Relaxed surfaces of MoC2Zr4N2W (Pmma)

Miller indices refer to the conventional cell with roughly a = 4.7 Å, b = 4.7 Å, c = 12.3 Å. A slab's termination, or an adsorbate's site, needn't be the most stable one. Unless it was free, the lattice is the bulk crystal's, which may come from another functional.

A (001) slab (4 C, 2 Mo, 4 N, 2 W and 8 Zr atoms), relaxed in r2SCAN:
20
Lattice="4.6507 0 0 0 4.6518 0 0 0 25.0956" pbc="T T F"
N 0 1.163 7.516
N 2.325 3.489 7.519
Zr 0 3.489 7.645
Zr 2.325 1.163 7.652
C 2.325 1.163 9.789
C 0 3.489 9.774
Zr 0 1.163 9.871
Zr 2.325 3.489 9.875
W 2.325 1.163 11.916
Mo 0 3.489 11.911
Mo 0 1.163 13.185
W 2.325 3.489 13.18
Zr 2.325 1.163 15.221
Zr 0 3.489 15.224
C 0 1.163 15.322
C 2.325 3.489 15.306
Zr 2.325 3.489 17.444
Zr 0 1.163 17.45
N 2.325 1.163 17.576
N 0 3.489 17.58
